Relaxed structures from a DFT study of randomly placed Sc vacancies in Al3Sc (Pm-3m); 5.8 per 100 lattice sites, or 23% of the Sc sites

They can include metastable forms, forms that only their symmetry keeps from distorting, and reference structures, such as a clean host or a free molecule. Many lattices were held, and may come from another functional. Learned potentials proposed many of the starting structures, and made any amorphous part.

A periodic cell (156 Al and 40 Sc atoms), relaxed in PBEsol with the lattice free:
196
Lattice="0.0056 8.0854 -12.1214 -0.0094 12.1423 8.0906 16.1918 -0.0053 -0.0109" pbc="T T T"
Al 6.03 8.087 -10.163
Al 4.061 10.069 -10.161
Al 8.08 10.143 -10.17
Al 2.087 8.092 -10.141
Al 10.094 8.098 -10.125
Al 14.19 8.092 -10.107
Al 12.126 10.134 -10.121
Al 0.027 10.152 -10.05
Al 2.055 6.061 -8.066
Al 6.088 6.051 -8.053
Al 10.091 6.057 -8.058
Al 14.171 6.054 -8.08
Sc 0.025 8.077 -8.053
Sc 4.082 8.076 -8.065
Sc 8.075 8.079 -8.064
Sc 12.119 8.077 -8.095
Al 6.08 10.105 -8.088
Al 10.085 10.105 -8.088
Al 14.215 10.149 -8.088
Al 2.008 10.154 -8.091
Sc 4.081 12.114 -8.1
Sc 8.068 12.143 -8.11
Sc 12.121 12.123 -8.077
Al 14.222 14.116 -8.098
Al 14.177 8.101 -6.071
Al 12.132 10.098 -6.063
Al 0.015 10.177 -6.1
Al 2.028 12.141 -6.097
Al 10.09 12.124 -6.062
Al 14.221 12.131 -6.115
Al 0.017 14.11 -6.123
Al 4.043 14.145 -6.083
Al 8.06 14.158 -6.073
Al 12.155 14.155 -6.076
Al 2.081 16.161 -6.105
Al 5.994 16.167 -6.092
Al 10.129 16.189 -6.077
Al 14.171 16.18 -6.089
Al 2.073 4.024 -6.006
Al 10.049 4.026 -5.973
Al 6.118 4.053 -5.954
Al 4.08 5.992 -5.962
Al 8.088 6.028 -5.952
Al 0.022 6.055 -6.037
Al 12.125 6.063 -6.036
Al 2.042 8.109 -6.045
Al 6.14 8.06 -5.951
Al 10.034 8.064 -5.979
Al 8.079 10.069 -6.007
Al 4.052 10.167 -6.014
Al 6.017 12.133 -6.03
Sc 12.186 4.019 -4.07
Sc 12.132 12.136 -4.062
Al 10.126 18.21 -4.059
Al 14.163 18.203 -4.054
Sc 0.01 4.031 -4.022
Al 2.083 6.034 -4.025
Al 6.112 6.008 -4.009
Al 10.024 6.027 -4.032
Al 14.18 6.064 -4.038
Sc 4.02 8.108 -4.046
Sc 12.159 8.102 -4.029
Sc 16.189 8.113 -4.027
Al 6.05 10.111 -4.037
Al 10.069 10.074 -4.031
Al 14.175 10.145 -4.027
Al 2.081 10.202 -4.023
Sc 0.009 12.137 -4.035
Sc 8.077 12.147 -4.042
Al 2.072 14.076 -4.045
Al 6.003 14.104 -4.044
Al 10.123 14.145 -4.032
Al 14.18 14.122 -4.039
Sc 4.021 16.145 -4.014
Sc 8.115 16.174 -4.032
Sc 12.16 16.151 -4.035
Sc 16.172 16.162 -4.039
Al 2.08 18.227 -4.03
Al 6 18.232 -4.039
Al 12.133 1.963 -2.108
Al 8.071 2.117 -2.069
Al 10.007 4.037 -2.088
Al 8.07 6.027 -2.083
Al 12.113 6.049 -2.054
Al 6.079 8.07 -2.054
Al 10.028 8.075 -2.101
Al 8.08 10.067 -2.079
Al 6.021 12.12 -2.06
Al 0.043 2.007 -2.029
Al 4.079 2.075 -2.032
Al 14.172 4.025 -2.039
Al 2.106 4.054 -2.046
Al 6.121 4.072 -2.043
Al 0.034 6.078 -2.01
Al 4.072 6.075 -2.02
Al 2.095 8.113 -1.96
Al 14.165 8.103 -2.004
Al 4.049 10.113 -2.007
Al 12.138 10.176 -1.955
Al 2.031 12.131 -1.984
Al 10.152 12.125 -1.966
Al 4.043 14.091 -2.044
Al 8.092 14.125 -2.009
Al 14.163 16.15 -1.994
Al 2.025 16.153 -2.011
Al 6.054 16.172 -2.025
Al 10.129 16.159 -1.998
Al 0.013 18.205 -2.019
Al 4.044 18.243 -2.047
Al 8.075 18.211 -2.016
Al 12.135 18.193 -2.023
Al 16.187 10.2 -1.929
Al 14.151 12.133 -1.932
Al 12.152 14.079 -1.935
Al 16.171 14.058 -1.941
Al 10.027 2.094 -0.071
Al 10.011 5.998 -0.053
Sc 12.139 0.019 -0.001
Al 2.095 1.988 0.013
Al 14.175 2.02 -0.017
Al 6.073 2.053 -0.036
Sc 0.015 4.052 0.003
Sc 4.039 4.076 0.019
Sc 12.129 4.05 -0.037
Al 6.057 6.105 -0.01
Al 14.178 6.056 -0.009
Al 2.109 6.152 0.043
Sc 12.121 8.046 -0.019
Sc 0.003 8.091 -0.011
Sc 8.099 8.127 -0.019
Al 5.993 10.033 0.006
Al 2.058 10.105 0.031
Al 10.176 10.187 0.004
Al 14.141 10.199 0.003
Sc 8.05 12.129 0.028
Sc 4.086 12.156 0.025
Al 1.994 14.107 0.031
Al 10.174 14.076 0.05
Al 14.132 14.06 0.017
Al 6.07 14.17 0.027
Sc 0.01 16.181 0.004
Sc 4.057 16.19 0.025
Sc 8.094 16.156 -0.019
Sc 12.115 16.201 0.033
Al 10.042 4.044 1.942
Al 6.114 4.066 1.928
Al 8.071 6.051 1.944
Al 0.002 10.194 1.93
Al 12.126 6.045 2.001
Al 4.049 6.176 2.016
Al 2.087 8.108 2.028
Al 6 8.09 1.998
Al 10.11 8.1 1.992
Al 14.167 8.111 2
Al 4.04 10.03 2.015
Al 8.077 10.109 2.017
Al 12.145 10.231 1.982
Al 2.002 12.137 1.973
Al 10.164 12.138 2.033
Al 14.146 12.127 1.96
Al 12.136 14.025 2.02
Al 0.001 14.078 1.967
Al 14.169 16.142 2.011
Al 14.217 4.046 2.061
Al 1.98 4.064 2.094
Al 0.017 6.048 2.084
Al 6.049 12.137 2.055
Al 4.071 14.243 2.115
Al 8.081 14.211 2.115
Al 2.06 6.105 4.008
Al 5.985 6.146 3.991
Al 10.094 6.068 4.014
Sc 12.136 8.088 4.002
Sc 16.182 8.128 4.039
Al 2.107 10.048 4.009
Al 5.971 10.039 4.027
Al 10.18 10.186 4.017
Al 14.104 10.198 4.008
Sc 0.04 12.117 4.049
Sc 8.053 12.099 4.043
Sc 4.053 12.153 4.048
Al 10.101 14.15 4.041
Al 14.118 14.052 4.013
Al 2.078 14.2 4.047
Sc 8.088 8.107 4.053
Al 6.09 14.274 4.087
Al 12.142 10.17 6.003
Al 14.129 12.134 6.009
Al 10.136 12.153 5.999
Al 0.022 10.119 6.06
Al 4.035 10.098 6.059
Al 8.061 10.118 6.056
Al 2.115 12.148 6.115
Al 5.981 12.163 6.125
Sc 0.016 12.136 8.072
Sc 8.066 12.126 8.052

A periodic cell (156 Al and 40 Sc atoms), relaxed in PBEsol with the lattice free:
196
Lattice="-12.1271 -8.0789 -4.0482 -8.0849 4.0387 12.1466 -4.0413 12.1171 -8.0973" pbc="T T T"
Al -14.113 4.059 -10.184
Al -12.146 6.004 -10.167
Al -14.15 2.011 -8.095
Sc -16.158 4.03 -8.084
Sc -12.181 4.05 -8.084
Al -10.034 5.954 -8.053
Al -14.223 6.151 -8.123
Sc -8.075 8.047 -8.1
Sc -12.102 8.06 -8.079
Al -6.058 10.077 -8.111
Al -10.086 0.013 -6.07
Al -12.132 2.031 -6.08
Al -8.073 2.14 -6.079
Al -18.178 4.035 -6.07
Al -10.049 4.042 -6.07
Al -14.168 4.054 -6.062
Al -8.073 5.917 -6.067
Al -16.168 6.122 -6.108
Al -6.068 8.018 -6.072
Al -14.176 8.096 -6.074
Al -8.085 10.075 -6.068
Al -4.037 10.1 -6.083
Al -6.04 12.139 -6.071
Al -12.133 -2.072 -6.016
Al -14.21 -0.031 -6.023
Al -16.175 1.965 -6.026
Al -12.119 6.112 -6.009
Al -10.139 8.045 -6.007
Sc -12.106 0.028 -4.095
Al -14.201 1.943 -4.052
Al -18.151 1.966 -4.055
Al -10.031 2.098 -4.065
Al -6.083 2.148 -4.057
Sc -12.159 4.022 -4.059
Al -6.062 5.914 -4.053
Al -10.064 6.007 -4.08
Sc -4.041 8.062 -4.073
Al -10.159 10.051 -4.064
Sc -8.062 12.124 -4.055
Al -10.184 -2.079 -4.03
Al -14.124 -2.027 -4.025
Sc -8.088 -0.024 -4.042
Sc -16.172 4.049 -4.032
Al -2.1 5.967 -4.05
Al -18.2 6.076 -4.038
Al -14.113 6.114 -4.049
Sc -16.179 8.066 -4.001
Sc -8.066 8.076 -4.049
Al -6.054 10.079 -4.039
Al -16.141 -1.951 -2.087
Al -18.145 0 -2.085
Al -16.159 1.955 -2.061
Al -8.087 2.09 -2.091
Al -4.067 2.123 -2.09
Al -10.078 4.026 -2.082
Al -6.074 4.042 -2.078
Al -8.055 5.98 -2.111
Al -12.119 6.089 -2.109
Al -14.087 8.096 -2.096
Al -10.149 8.065 -2.108
Al -12.123 10.108 -2.066
Al -16.158 10.153 -2.069
Al -12.115 -5.982 -2.024
Al -14.028 -4.002 -1.997
Al -10.208 -4.03 -1.995
Al -12.123 -2.034 -1.999
Al -8.106 -2.033 -1.995
Al -14.106 -0.017 -2.02
Al -10.19 -0.007 -1.961
Al -6.072 0.02 -2.037
Al -12.122 1.966 -1.992
Al -18.199 4.031 -2.015
Al -14.145 4.015 -2.03
Al -2.025 4.048 -1.994
Al -4.067 6.008 -2.039
Al -20.231 6.098 -1.977
Al -16.169 6.069 -2.009
Al -6.005 8.049 -1.989
Al -18.241 8.099 -1.964
Al -8.097 10.084 -2.022
Al -10.169 12.125 -1.992
Al -14.06 -5.973 -0.016
Sc -16.179 -4.03 0.015
Al -14.004 -2.007 -0.013
Al -10.24 -2.038 0.01
Al -6.073 -2.042 0.016
Sc -16.17 -0.01 -0.002
Sc -8.081 0 -0.017
Sc -4.041 0.012 -0.002
Sc -0.023 -0.007 -0.01
Al -14.069 1.936 0.01
Al -18.174 2.021 -0.01
Al -10.193 1.952 0.003
Al -6.073 2.044 -0.012
Al -1.945 2.121 0.031
Sc -20.216 4.01 0.016
Sc -8.127 4.044 0.028
Sc -4.036 4.04 0.035
Sc -16.135 4.052 0.019
Sc -12.146 4.063 -0.016
Al -22.185 6.103 -0.014
Al -18.233 6.118 0.019
Al -14.137 6.086 -0.01
Al -10.115 6.061 -0.032
Al -6.004 6.096 -0.009
Sc -16.15 8.087 -0.026
Sc -12.118 8.059 -0.047
Sc -8.085 8.057 -0.026
Al -18.221 10.038 0.005
Al -14.059 10.148 -0.008
Al -10.192 10.138 -0.021
Sc -8.095 12.111 -0.017
Al -10.152 14.103 0.009
Al -16.173 -6.05 2.028
Al -14.057 -4.011 1.965
Al -16.128 -2.006 2.015
Al -12.119 -2.01 1.998
Al -18.18 -0.002 2.028
Al -14.023 -0.013 1.995
Al -10.232 -0.028 1.99
Al -6.075 -0.013 2.028
Al -20.216 2.005 2.034
Al -16.126 2.006 2.026
Al -12.13 1.964 2.015
Al -8.128 2.001 2.016
Al -4.02 2.048 2.033
Al -22.241 4.017 2.024
Al -14.12 4.044 2.049
Al -10.155 4.041 2.03
Al -18.184 4.078 2.033
Al -6.06 4.059 2.012
Al -20.209 6.119 1.989
Al -8.101 6.081 2.018
Al -18.194 8.071 2.025
Al -10.164 8.08 2.044
Al -12.143 10.065 2.044
Al -8.102 10.092 2.001
Al -18.181 12.075 2.041
Al -14.077 12.088 1.985
Al -10.17 12.125 1.983
Al -12.118 14.094 1.974
Al -8.105 -2.094 2.082
Al -12.145 6.132 2.092
Al -16.152 6.157 2.095
Al -14.129 8.086 2.07
Al -16.123 9.991 2.1
Sc -16.151 -4.007 4.046
Al -10.143 -1.991 4.008
Al -14.053 -1.945 4.048
Sc -16.16 -0.008 4.041
Sc -8.089 0.005 4.011
Al -14.056 1.949 4.034
Al -10.193 1.931 4.029
Sc -16.159 4.034 4.049
Sc -8.106 4.049 4.034
Al -6.056 6.071 4.032
Sc -8.079 8.096 4.034
Al -18.18 -2.023 4.077
Sc -20.179 0.002 4.068
Al -18.186 2.021 4.063
Al -6.079 2.017 4.055
Sc -20.212 4.037 4.057
Sc -12.128 4.055 4.081
Al -10.192 6.142 4.071
Al -18.127 6.152 4.052
Al -14.147 6.195 4.073
Al -14.134 9.946 4.063
Al -10.201 10.021 4.064
Sc -12.14 12.108 4.071
Al -14.095 -0.012 6.045
Al -12.119 1.969 6.049
Al -18.154 -4.044 6.127
Al -16.158 -2.05 6.143
Al -20.211 -1.967 6.132
Al -18.216 -0.007 6.145
Al -10.093 0 6.057
Al -16.152 2.007 6.078
Al -8.099 1.969 6.107
Al -10.132 4.039 6.077
Al -6.073 4.039 6.086
Al -14.144 4.075 6.076
Al -8.105 6.078 6.074
Al -12.155 6.198 6.085
Al -14.166 8.069 6.077
Al -10.165 8.08 6.08
Al -12.146 9.946 6.076
Al -18.208 -1.996 8.13
Sc -16.154 0.021 8.13
Sc -12.116 -0.037 8.125
Al -14.131 2.013 8.106
Al -10.061 1.959 8.098
Sc -12.132 4.062 8.107
Sc -8.109 4.057 8.081
Al -10.181 6.158 8.086
Al -12.112 2.007 10.117
Al -10.102 4.068 10.109

A periodic cell (156 Al and 40 Sc atoms), relaxed in PBEsol with the lattice free:
196
Lattice="-4.0471 12.1498 0.0012 -0.0023 -0.0024 -16.1572 -16.1627 -4.0413 -0.0029" pbc="T T T"
Sc -16.127 -4.028 -16.158
Sc -4.046 0.018 -16.124
Al -10.155 2.007 -16.123
Al -6.139 2.099 -16.145
Sc -12.154 4.083 -16.142
Al -10.054 6.027 -16.133
Al -6.134 6.024 -16.134
Sc -4.048 8.093 -16.149
Al -6.061 10.133 -16.148
Al -14.25 4.039 -14.255
Al -8.132 -2.018 -14.152
Al -14.072 -0.008 -14.192
Al -10.231 0.008 -14.175
Al -12.151 1.943 -14.159
Al -16.13 1.979 -14.162
Al -8.125 2.111 -14.159
Al -18.086 4.053 -14.226
Al -16.173 6.071 -14.216
Al -12.142 6.08 -14.162
Al -18.058 8.124 -14.245
Al -14.279 8.11 -14.247
Al -4.013 10.122 -14.157
Al -12.142 -1.969 -14.144
Al -16.099 -1.935 -14.096
Al -6.092 0.015 -14.137
Al -1.997 0.019 -14.121
Al -4.047 2.058 -14.138
Al -10.019 4.048 -14.137
Al -1.948 4.048 -14.113
Al -6.174 4.07 -14.132
Al -8.094 6.053 -14.098
Al -4.035 6.066 -14.137
Al -10.05 8.092 -14.081
Al -6.137 8.091 -14.072
Al -8.088 10.082 -14.079
Al -10.2 -1.944 -12.155
Al -14.128 1.877 -12.17
Al -10.138 2.018 -12.197
Al -6.154 2.105 -12.152
Sc -12.176 4.061 -12.16
Al -18.16 6.075 -12.152
Al -14.168 6.073 -12.154
Sc -20.155 8.112 -12.153
Sc -12.178 8.103 -12.165
Al -14.11 -1.883 -12.15
Sc -8.098 -0.013 -12.141
Sc -4.055 0.032 -12.132
Al -18.109 1.967 -12.139
Al -1.944 2.082 -12.128
Sc -16.148 4.037 -12.119
Sc -4.026 4.053 -12.129
Al -10.031 6.051 -12.149
Al -6.152 6.06 -12.135
Sc -16.171 8.09 -12.09
Sc -4.015 8.093 -12.146
Al -10.086 10.085 -12.13
Al -6.094 10.091 -12.13
Al -16.129 -1.947 -10.163
Al -12.143 -1.938 -10.165
Al -14.137 0.006 -10.16
Al -10.161 0.015 -10.174
Al -16.131 1.934 -10.165
Al -12.143 1.968 -10.195
Al -8.11 2.072 -10.176
Al -10.056 4.061 -10.209
Al -6.142 4.068 -10.172
Al -8.099 6.078 -10.195
Al -10.053 8.085 -10.186
Al -6.132 8.087 -10.185
Al -8.089 10.076 -10.167
Al -8.093 -2.024 -10.123
Al -6.08 0.004 -10.125
Al -1.999 0.013 -10.128
Al -4.045 2.047 -10.118
Al -18.174 4.026 -10.109
Al -14.138 4.024 -10.122
Al -1.966 4.045 -10.132
Al -16.159 6.063 -10.098
Al -12.122 6.081 -10.13
Al -4.048 6.066 -10.125
Al -18.188 8.123 -10.119
Al -14.152 8.115 -10.111
Al -4.042 10.114 -10.115
Al -14.116 -2.001 -8.067
Al -10.134 -2.01 -8.075
Sc -12.116 0.032 -8.075
Sc -8.105 -0.007 -8.08
Sc -4.043 0.013 -8.117
Al -18.161 2.02 -8.066
Al -14.137 2.008 -8.055
Al -10.125 2.028 -8.093
Al -6.076 2.025 -8.083
Al -2.007 2.02 -8.077
Sc -16.139 4.019 -8.095
Sc -8.109 4.028 -8.059
Sc -12.14 4.059 -8.093
Sc -4.045 4.06 -8.077
Al -18.163 6.067 -8.069
Al -14.161 6.075 -8.067
Al -10.108 6.082 -8.101
Al -6.086 6.076 -8.091
Sc -20.17 8.104 -8.076
Sc -16.176 8.111 -8.12
Sc -12.151 8.116 -8.065
Sc -8.091 8.112 -8.073
Sc -4.04 8.092 -8.078
Al -10.106 10.129 -8.085
Al -6.07 10.127 -8.092
Sc -16.152 -0.013 -8.025
Al -8.097 6.077 -6.06
Al -6.064 8.114 -6.053
Al -16.131 -2.039 -6.025
Al -12.114 -2.022 -6.009
Al -8.116 -2.014 -6.023
Al -10.196 -0.006 -5.97
Al -6.032 0.001 -6.008
Al -2.043 -0.005 -6.019
Al -12.137 2.006 -5.987
Al -8.109 2.003 -6.031
Al -4.041 1.967 -6.006
Al -16.143 2.063 -5.979
Al -10.141 4.046 -6.041
Al -6.059 4.038 -6.043
Al -2.012 4.041 -6.028
Al -18.099 4.062 -5.981
Al -14.219 4.064 -5.957
Al -16.163 6.07 -6.004
Al -12.162 6.082 -6.037
Al -4.027 6.083 -6.044
Al -18.068 8.098 -5.964
Al -14.262 8.104 -5.955
Al -10.123 8.115 -6.049
Al -4.013 10.128 -6.034
Al -8.089 10.193 -6.011
Al -14.048 -0.009 -5.948
Al -13.989 -2.033 -4.015
Al -10.248 -2.027 -4.009
Sc -16.148 -0.028 -4.022
Sc -8.121 0.008 -4.01
Al -14.13 2.027 -3.967
Al -10.206 1.961 -3.973
Al -6.034 1.982 -4.01
Al -2.051 1.962 -4.029
Al -18.095 2.102 -4.007
Sc -8.116 4.043 -4.026
Sc -12.136 4.086 -4.007
Sc -4.026 4.063 -4.024
Al -18.039 6.077 -4.014
Al -14.296 6.079 -4.008
Al -10.123 6.073 -4.007
Al -6.07 6.064 -4.016
Sc -20.158 8.1 -4.018
Sc -12.152 8.093 -4.002
Sc -8.09 8.101 -4.035
Sc -4.042 8.105 -4.016
Al -10.09 10.187 -4.025
Al -6.09 10.186 -4.029
Al -2.036 -0.001 -2.053
Al -4.056 1.98 -2.055
Al -8.086 10.202 -2.069
Al -16.101 -2.041 -2.032
Al -12.117 -2.033 -2.014
Al -8.145 -2.012 -2.021
Al -13.989 -0.003 -2.028
Al -10.257 0.002 -1.989
Al -6.039 0.021 -2.049
Al -12.142 1.986 -1.987
Al -16.136 2.089 -2.015
Al -6.113 4.041 -1.959
Al -2.004 4.044 -2.031
Al -18.056 4.07 -2.009
Al -14.277 4.056 -2.004
Al -8.092 6.03 -1.953
Al -16.17 6.065 -2.001
Al -12.174 6.08 -1.993
Al -4.03 6.084 -2.002
Al -18.013 8.096 -2.007
Al -14.318 8.102 -2.004
Al -10.114 8.11 -2.01
Al -6.069 8.113 -2.009
Al -3.991 10.132 -2.011
Al -8.109 2.075 -1.933
Al -10.08 4.045 -1.928
Sc -16.159 -0.042 -0.061
Al -13.98 -2.004 -0.014
Al -10.266 -1.994 -0.004
Sc -8.095 -0.023 -0.004
Al -14.14 2.003 -0.046
Al -2.003 2.023 -0.005
Al -18.088 2.091 -0.027
Sc -4.018 4.071 0.001
Al -18.065 6.086 -0.017
Al -14.271 6.083 -0.021
Sc -12.148 8.122 -0.01
Sc -8.089 8.134 -0.014
Al -10.112 10.135 -0.002
